Relaxed point defects in NiHf2S6 (P-3m1)

Each is one defect in a periodic cell, named by the atoms that it adds and removes. Nearby atoms may have rearranged, and its site needn't be the most stable one. Unless it was free, the lattice is the bulk crystal's, which may come from another functional.

One S vacancy (Hf18Ni9S53, net moment 2 μB), relaxed in r2SCAN+rVV10:
80
Lattice="-10.5908 0 0 5.2954 -9.1719 0 -15.8862 9.1719 16.9049" pbc="T T T"
Ni -5.295 -3.046 0.032
Ni -7.051 -0.005 0.032
Ni -3.54 -0.005 0.032
S -1.748 -7.106 1.07
S 1.748 -7.106 1.07
S -7.093 -4.075 1.07
S -3.497 -4.075 1.07
S 0 -4.076 1.078
S -8.841 -1.048 1.07
S -5.295 -1.019 1.112
S -1.75 -1.048 1.07
S -8.828 -5.094 3.976
S -5.295 -5.097 3.964
S -1.763 -5.094 3.976
S -10.591 -2.041 3.976
S -7.063 -2.04 3.972
S -3.527 -2.04 3.972
S -12.355 1.02 3.964
S -8.827 1.02 3.964
S -5.295 1.023 3.972
Hf -7.061 -6.114 5.453
Hf -3.53 -6.114 5.453
Hf 0 -6.114 5.461
Hf -8.826 -3.057 5.461
Hf -5.295 -3.057 5.451
Hf -1.765 -3.057 5.461
Hf -10.591 0 5.453
Hf -7.06 0 5.451
Hf -3.53 0 5.451
S -10.591 -4.076 6.944
S -7.057 -4.078 6.937
S -3.534 -4.078 6.937
S -12.356 -1.015 6.937
S -8.825 -1.015 6.937
S -5.295 -1.019 6.931
S -14.118 2.036 6.937
S -10.591 2.038 6.935
S -7.064 2.036 6.937
S -14.126 -2.035 9.948
S -10.591 -2.028 9.945
S -7.056 -2.035 9.948
S -15.886 1.013 9.948
S -17.66 4.071 9.945
S -14.112 4.071 9.945
S -12.353 1.021 9.96
S -8.829 1.021 9.96
S -10.591 4.073 9.96
Hf -17.652 0 11.438
Hf -14.121 0 11.438
Hf -10.591 0 11.446
Hf -19.417 3.057 11.446
Hf -15.886 3.057 11.418
Hf -12.356 3.057 11.446
Hf -21.182 6.114 11.438
Hf -17.652 6.115 11.418
Hf -14.12 6.115 11.418
S -15.886 -1.019 12.917
S -12.358 -1.026 12.918
S -8.824 -1.026 12.918
S -17.645 2.04 12.918
S -14.128 2.04 12.918
S -10.591 2.038 12.936
S -19.412 5.1 12.918
S -15.886 5.095 12.889
S -12.361 5.1 12.918
S -17.574 4.121 15.736
S -14.198 4.121 15.736
S -15.886 7.044 15.736
S -15.886 1.013 15.823
S -22.941 7.137 15.823
S -19.422 7.137 15.823
S -19.476 1.054 15.998
S -12.296 1.054 15.998
S -21.182 4.007 15.998
Ni -19.289 3.131 16.879
Ni -15.886 3.084 16.872
Ni -12.484 3.131 16.879
Ni -17.628 6.101 16.872
Ni -14.144 6.101 16.872
Ni -15.886 9.024 16.879
